Relaxed crystal structures

InGa2AlO6 (P-1), relaxed in r2SCAN:
{"group": "P-1", "cell": {"a": 6.239, "b": 6.418, "c": 6.615, "alpha": 71.49, "beta": 61.91, "gamma": 75.5}, "sites": [["In", "2i", 0.0738, 0.3123, 0.2002], ["Ga", "2i", 0.1112, 0.1707, 0.7093], ["Ga", "2i", 0.409, 0.8079, 0.2942], ["Al", "2i", 0.422, 0.686, 0.8211], ["O", "2i", 0.0695, 0.6692, 0.0577], ["O", "2i", 0.1283, 0.9642, 0.2686], ["O", "2i", 0.2495, 0.323, 0.401], ["O", "2i", 0.3085, 0.6779, 0.6087], ["O", "2i", 0.3701, 0.0014, 0.7745], ["O", "2i", 0.4579, 0.3577, 0.9333]]}

MgInGaO4 (Imma), relaxed in r2SCAN:
{"group": "Imma", "cell": {"a": 6.023, "b": 6.141, "c": 8.542}, "sites": [["Ga", "4e", 0, 0.25, 0.1297], ["In", "4b", 0, 0, 0.5], ["Mg", "4d", 0.25, 0.25, 0.75], ["O", "8h", 0, 0.9917, 0.2488], ["O", "8i", 0.2487, 0.25, 0.9946]]}
